Relaxed crystal structures

Mg2CdZnO4 (I-42m), relaxed in B3LYP:
{"group": "I-42m", "cell": {"a": 4.741, "c": 9.336}, "sites": [["Mg", "4d", 0, 0.5, 0.25], ["Cd", "2a", 0, 0, 0], ["Zn", "2b", 0, 0, 0.5], ["O", "8i", 0.2315, 0.2315, 0.3645]]}

Cd4BeTe5 (I-4), relaxed in B3LYP:
{"group": "I-4", "cell": {"a": 10.21, "c": 6.483}, "sites": [["Cd", "8g", 0.1028, 0.2921, 0.4992], ["Be", "2a", 0, 0, 0], ["Te", "2c", 0, 0.5, 0.25], ["Te", "8g", 0.0872, 0.8179, 0.78]]}

CdTe (F-43m), relaxed in B3LYP:
{"group": "F-43m", "cell": {"a": 6.682}, "sites": [["Cd", "4a", 0, 0, 0], ["Te", "4c", 0.25, 0.25, 0.25]]}

CdAlBiTe (R3m), relaxed in B3LYP:
{"group": "R3m", "cell": {"a": 4.617, "c": 22.816}, "sites": [["Cd", "3a", 0, 0, 0], ["Al", "3a", 0, 0, 0.4989], ["Bi", "3a", 0, 0, 0.1274], ["Te", "3a", 0, 0, 0.6168]]}

AgCd2AlO4 (I-42m), relaxed in B3LYP:
{"group": "I-42m", "cell": {"a": 5.137, "c": 9.006}, "sites": [["Ag", "2a", 0, 0, 0], ["Cd", "4d", 0, 0.5, 0.25], ["Al", "2b", 0, 0, 0.5], ["O", "8i", 0.1988, 0.1988, 0.3851]]}

AgCd2AlO4 (Pmn21), relaxed in B3LYP:
{"group": "Pmn2_1", "cell": {"a": 7.196, "b": 5.869, "c": 5.666}, "sites": [["Cd", "4b", 0.2519, 0.3171, 0.995], ["Ag", "2a", 0, 0.8279, 0.99], ["Al", "2a", 0, 0.1847, 0.4957], ["O", "4b", 0.2013, 0.3229, 0.3822], ["O", "2a", 0, 0.2117, 0.8072], ["O", "2a", 0, 0.8918, 0.4155]]}

HgCd2Te3 (Cc), relaxed in B3LYP:
{"group": "Cc", "cell": {"a": 8.185, "b": 14.177, "c": 8.189, "beta": 109.47}, "sites": [["Hg", "4a", 0, 0.0835, 0], ["Cd", "4a", -0.0002, 0.417, 0], ["Cd", "4a", 0.0006, 0.2501, 0.5004], ["Te", "4a", 0.375, 0.2491, 0.626], ["Te", "4a", 0.3745, 0.4161, 0.1243], ["Te", "4a", 0.3765, 0.0834, 0.1259]]}

Cd3ZnTe4 (I-42m), relaxed in B3LYP:
{"group": "I-42m", "cell": {"a": 6.578, "c": 13.125}, "sites": [["Cd", "2a", 0, 0, 0], ["Cd", "4d", 0, 0.5, 0.25], ["Zn", "2b", 0, 0, 0.5], ["Te", "8i", 0.2386, 0.2386, 0.3798]]}
